Relaxed structures from a DFT study of a Ge dangling bond (backed by three O) near the interface of GeO2 on Ge(001)

They can include metastable forms and reference structures, such as a clean host or a free molecule. Learned potentials proposed many of the starting structures, and made any amorphous part.

A reaction's end (Ge124H8NO63, net moment 1 μB), relaxed in HSE06:
196
Lattice="11.3532 0 0 0 11.3532 0 0.4811 -0.3806 28.5721" pbc="T T T"
O 1.345 0.962 0.019
O 8.143 2.118 0.068
O 5.02 4.83 0.167
H 4.399 9.375 0.161
O 5.834 0.569 0.516
O 3.156 2.849 0.844
O 8.581 8.248 0.804
H 11.197 5.487 1.048
Ge 2.077 7.445 1.274
Ge 9.766 9.501 1.266
Ge 7.178 1.378 1.374
Ge 2.003 1.665 1.51
Ge 4.258 4.048 1.56
Ge 10.246 4.427 1.604
Ge 3.885 9.198 1.583
Ge 7.468 7.152 1.711
Ge 0.225 8.423 2.623
Ge 8.622 11.206 2.661
Ge 0.209 2.77 2.795
Ge 2.945 5.67 2.792
Ge 3.099 11.222 2.769
Ge 5.889 2.806 2.878
Ge 5.775 8.398 2.912
Ge 8.761 5.636 3.067
Ge 10.086 1.279 4.109
Ge 4.496 1.29 4.235
Ge 1.58 4.218 4.237
Ge 1.535 9.901 4.151
Ge 7.23 9.883 4.216
Ge 7.277 4.182 4.336
Ge 4.427 6.927 4.302
Ge 10.242 7.107 4.278
Ge 8.731 2.708 5.616
Ge 3.041 2.758 5.588
Ge 2.977 8.444 5.581
Ge 8.71 8.492 5.608
Ge 0.136 11.277 5.605
Ge 5.888 -0.072 5.694
Ge 0.222 5.625 5.696
Ge 5.842 5.567 5.736
Ge 1.585 1.353 6.995
Ge 10.124 4.168 7.038
Ge 7.298 7.047 7.033
Ge 4.419 9.838 7.027
Ge 7.316 1.337 7.087
Ge 4.422 4.133 7.103
Ge 1.634 7.034 7.091
Ge 10.098 9.876 7.075
Ge 2.998 -0.075 8.409
Ge 8.695 5.604 8.426
Ge 8.707 -0.073 8.518
Ge 5.874 2.738 8.486
Ge 0.201 2.761 8.452
Ge 3.035 5.599 8.503
Ge 0.176 8.437 8.466
Ge 5.858 8.436 8.453
Ge 4.416 1.315 9.856
Ge 10.153 1.349 9.899
Ge 1.6 4.167 9.903
Ge 7.29 4.201 9.855
Ge 4.471 7.016 9.901
Ge 10.103 7 9.872
Ge 1.617 9.854 9.851
Ge 7.258 9.851 9.902
Ge 0.22 -0.105 11.283
Ge 5.795 -0.099 11.292
Ge 3.037 2.736 11.303
Ge 8.731 2.816 11.257
Ge 5.87 5.57 11.303
Ge 11.52 5.591 11.294
Ge 8.683 8.413 11.298
Ge 3.045 8.464 11.279
Ge 7.228 1.413 12.569
Ge 1.651 1.273 12.721
Ge 4.441 4.167 12.735
Ge 1.613 7.031 12.65
Ge 7.256 6.994 12.725
Ge 10.149 9.826 12.683
Ge 10.127 4.183 12.753
Ge 4.404 9.856 12.786
Ge 8.645 -0.02 13.882
Ge 0.242 2.702 14.08
Ge 5.872 2.731 14.131
Ge 2.986 5.615 14.086
Ge 0.246 8.405 14.13
Ge 8.698 5.628 14.156
Ge 5.806 8.385 14.15
Ge 3.01 -0.097 14.28
Ge 7.336 9.879 15.312
Ge 10.086 1.261 15.359
Ge 1.646 4.131 15.493
Ge 7.272 4.184 15.541
Ge 4.549 1.276 15.645
Ge 4.298 7.029 15.612
Ge 10.198 6.98 15.563
Ge 1.566 9.796 15.728
Ge 9.187 8.962 16.567
Ge 8.957 2.897 16.747
Ge 10.899 10.788 16.731
Ge 6.036 -0.226 16.905
Ge 3.366 3.044 16.895
Ge 11.361 5.268 16.884
Ge 5.657 5.458 16.873
O 10.112 4.092 17.301
Ge 2.957 8.394 17.255
O 4.501 4.268 17.516
H 6.91 0.607 17.839
H 0.595 5.625 18.23
O 6.433 6.375 18.188
O 8.426 8.836 18.178
O 8.44 2.143 18.273
O 10.798 0.154 18.373
O 2.595 2.43 18.369
Ge 4.709 9.696 18.368
O 2.103 7.419 18.55
O 10.678 7.48 19.317
O 3.959 11.035 19.255
O 6.705 3.83 19.559
O 5.5 8.684 19.604
O 1.1 9.709 19.639
Ge 6.37 7.181 19.732
Ge 9.201 8.376 19.66
Ge 8.219 2.963 19.778
Ge 0.962 7.977 19.757
Ge 11.079 10.752 19.903
Ge 2.626 2.936 20.027
O 9.597 3.946 20.145
O 3.837 4.15 20.323
O 1.104 3.695 20.369
O 7.962 7.454 20.441
O 9.736 9.804 20.53
Ge 5.504 4.369 20.72
Ge 3.952 0.189 20.901
O 5.676 6.089 20.931
O 11.533 0.622 21.022
O 2.887 1.551 21.053
O 8.018 1.841 21.102
Ge 10.957 3.865 21.218
O 5.575 0.62 21.378
O 1.222 7.583 21.44
O 3.452 10.21 21.899
O 10.885 5.405 21.973
Ge 6.573 1.852 22.077
O 5.886 3.456 22.168
O 10.729 2.741 22.522
O 5.637 8.375 22.561
Ge 11.268 1.106 22.658
Ge 0.394 6.695 22.705
Ge 4.356 9.43 23.154
O 9.965 0.178 23.33
O 10.387 7.481 23.534
O 7.648 6.355 23.64
O 1.289 0.935 23.71
O 6.992 1.416 23.703
O 3.371 2.835 23.676
Ge 6.061 7.104 23.714
O 1.655 6.185 23.8
O 4.623 6.072 23.863
H 3.897 3.53 24.084
O 3.175 8.538 24.067
O 4.985 10.727 24.156
Ge 9.18 6.654 24.525
Ge 3.138 6.841 24.48
O 7.88 10.205 24.504
Ge 6.529 -0.009 24.573
Ge 2.074 2.199 24.634
Ge 9.507 10.762 24.786
O 0.855 3.413 24.871
O 9.966 5.178 25.038
O 5.973 8.117 25.148
O 10.622 9.624 25.388
Ge 11.166 4.282 25.942
O 8.687 7.602 25.925
O 2.736 1.523 26.091
O 6.509 0.559 26.236
H 9.838 1.529 26.231
O 3.053 6.546 26.187
N 9.334 0.616 26.255
H 8.341 0.847 26.411
Ge 7.054 7.941 26.489
O 1.678 10.215 26.48
O 10.285 3.023 26.82
Ge 11.568 9.352 26.838
O 0.513 7.667 26.88
Ge 2.653 0.138 27.132
H 9.639 0.145 27.112
O 0.782 5.05 27.153
O 6.386 6.579 27.31
Ge 1.763 6.514 27.412
O 6.929 9.422 27.408
O 4.217 10.755 27.368
Ge 5.94 10.876 27.543
O 8.121 4.394 27.733
Ge 9.367 3.318 28.328
O 10.678 9.893 28.252
Ge 6.936 5.438 28.519

A reaction's end (Ge124H8NO63, net moment 1 μB), relaxed in HSE06:
196
Lattice="11.3532 0 0 0 11.3532 0 0.4811 -0.3806 28.5721" pbc="T T T"
O 8.198 2.082 0.015
H 4.338 9.337 0.099
O 4.935 4.915 0.179
O 5.838 0.589 0.521
O 8.567 8.259 0.824
O 3.142 2.857 0.864
H 11.151 5.489 1.056
Ge 7.216 1.377 1.315
Ge 2.062 7.452 1.324
Ge 9.756 9.507 1.296
Ge 1.96 1.667 1.447
Ge 3.864 9.206 1.529
Ge 4.253 4.051 1.557
Ge 10.191 4.435 1.613
Ge 7.439 7.152 1.686
Ge 0.196 8.427 2.645
Ge 3.04 11.211 2.736
Ge 8.604 11.207 2.662
Ge 0.179 2.773 2.774
Ge 5.914 2.8 2.829
Ge 2.939 5.656 2.8
Ge 5.732 8.389 2.895
Ge 8.726 5.652 3.079
Ge 10.066 1.285 4.099
Ge 4.488 1.283 4.174
Ge 1.542 4.216 4.224
Ge 1.512 9.898 4.16
Ge 7.19 9.889 4.195
Ge 7.25 4.183 4.329
Ge 4.398 6.931 4.307
Ge 10.22 7.1 4.288
Ge 3.022 2.748 5.551
Ge 8.705 2.708 5.61
Ge 2.953 8.445 5.593
Ge 8.679 8.495 5.593
Ge 0.106 11.276 5.601
Ge 5.851 -0.071 5.675
Ge 0.191 5.612 5.699
Ge 5.812 5.56 5.731
Ge 1.57 1.349 6.974
Ge 10.097 4.158 7.038
Ge 7.277 7.044 7.018
Ge 4.399 9.84 7.025
Ge 7.287 1.331 7.072
Ge 4.394 4.119 7.085
Ge 1.606 7.024 7.087
Ge 10.068 9.874 7.066
Ge 2.975 -0.076 8.402
Ge 0.18 2.748 8.441
Ge 8.668 5.598 8.419
Ge 5.841 8.432 8.443
Ge 8.676 -0.078 8.509
Ge 5.848 2.728 8.475
Ge 3.007 5.58 8.493
Ge 0.143 8.428 8.458
Ge 7.263 4.193 9.846
Ge 1.591 9.848 9.836
Ge 4.393 1.309 9.851
Ge 10.129 1.339 9.888
Ge 1.577 4.15 9.896
Ge 4.453 7.001 9.884
Ge 10.074 6.992 9.866
Ge 7.238 9.842 9.898
Ge 8.704 2.804 11.248
Ge 0.198 -0.114 11.274
Ge 5.773 -0.108 11.284
Ge 3.017 2.727 11.302
Ge 5.848 5.561 11.298
Ge 11.493 5.575 11.28
Ge 3.021 8.449 11.258
Ge 8.661 8.404 11.298
Ge 7.2 1.405 12.566
Ge 1.594 7.012 12.629
Ge 1.631 1.261 12.715
Ge 4.422 4.159 12.734
Ge 10.105 4.17 12.741
Ge 7.237 6.98 12.723
Ge 10.132 9.818 12.675
Ge 4.384 9.84 12.768
Ge 8.627 -0.026 13.871
Ge 5.846 2.722 14.137
Ge 11.575 2.692 14.071
Ge 2.966 5.607 14.081
Ge 5.782 8.372 14.143
Ge 11.589 8.389 14.108
Ge 8.679 5.609 14.152
Ge 2.993 -0.116 14.27
Ge 10.071 1.251 15.35
Ge 7.32 9.868 15.295
Ge 1.631 4.117 15.486
Ge 7.258 4.167 15.546
Ge 10.19 6.968 15.542
Ge 4.521 1.26 15.649
Ge 4.279 7.017 15.612
Ge 1.561 9.765 15.709
Ge 9.177 8.948 16.541
Ge 10.899 10.764 16.694
Ge 8.948 2.883 16.751
Ge 3.335 3.029 16.912
Ge 11.351 5.264 16.875
Ge 5.645 5.45 16.872
Ge 6.028 11.116 16.892
O 10.079 4.112 17.277
Ge 2.947 8.381 17.269
O 4.503 4.238 17.492
H 6.909 0.608 17.811
O 8.424 8.806 18.147
H 0.584 5.62 18.22
O 6.393 6.397 18.176
O 10.859 0.13 18.324
O 8.478 2.149 18.293
O 2.532 2.476 18.387
Ge 4.707 9.694 18.37
O 2.094 7.394 18.548
O 3.98 11.058 19.229
O 10.677 7.467 19.319
O 6.795 3.888 19.565
Ge 9.207 8.383 19.64
O 5.505 8.694 19.604
Ge 6.37 7.187 19.736
O 1.123 9.671 19.667
Ge 8.292 2.992 19.797
Ge 0.962 7.941 19.778
Ge 11.12 10.753 19.874
Ge 2.651 2.945 20.062
O 9.693 3.946 20.172
O 3.904 4.132 20.271
O 7.969 7.461 20.423
O 1.168 3.722 20.51
O 9.74 9.834 20.461
Ge 5.555 4.368 20.717
Ge 4.018 0.202 20.885
O 11.599 0.668 20.929
O 5.684 6.093 20.93
O 2.946 1.551 21.055
O 8.079 1.862 21.102
O 5.648 0.653 21.303
Ge 10.992 3.818 21.326
O 1.226 7.489 21.442
O 3.549 10.201 21.859
Ge 6.631 1.856 22.075
O 5.931 3.459 22.161
O 10.922 5.313 22.172
Ge 11.323 1.007 22.615
O 10.688 2.625 22.555
O 5.696 8.354 22.563
Ge 0.411 6.685 22.776
O 10.198 -0.19 23.146
Ge 4.457 9.47 23.144
O 10.396 7.514 23.543
O 1.372 0.965 23.637
O 7.089 1.435 23.686
O 3.346 2.922 23.651
O 7.687 6.364 23.719
Ge 6.104 7.128 23.764
O 1.679 6.294 23.918
O 4.645 6.125 23.961
H 3.876 3.599 24.082
O 3.244 8.627 24.065
O 5.105 10.785 24.086
Ge 3.181 6.956 24.548
O 7.962 10.202 24.481
Ge 6.655 0.012 24.587
Ge 2.086 2.22 24.625
Ge 9.225 6.703 24.593
Ge 9.604 10.807 24.739
O 0.921 3.479 24.925
O 10.094 5.293 25.149
O 6.011 8.189 25.162
H 9.396 1.805 25.327
O 10.546 9.586 25.517
N 9.677 0.93 25.744
O 2.89 1.478 25.987
Ge 11.289 4.367 26.034
O 8.697 7.6 26.011
O 6.509 0.585 26.228
H 11.541 0.988 26.21
O 3.107 6.798 26.284
Ge 7.065 7.988 26.519
O 1.758 10.107 26.547
H 9.335 0.875 26.695
O 10.382 3.191 26.936
Ge 11.55 9.429 26.915
Ge 2.648 0.15 27.072
O 0.472 7.725 27.106
O 0.997 5.117 27.203
O 6.366 6.607 27.299
Ge 1.813 6.653 27.472
O 6.885 9.43 27.48
O 4.214 10.809 27.462
Ge 5.947 10.927 27.52
O 8.03 4.336 27.756
Ge 9.343 3.327 28.327
O 10.741 9.957 28.38
O 1.803 0.653 28.514
Ge 6.894 5.451 28.493
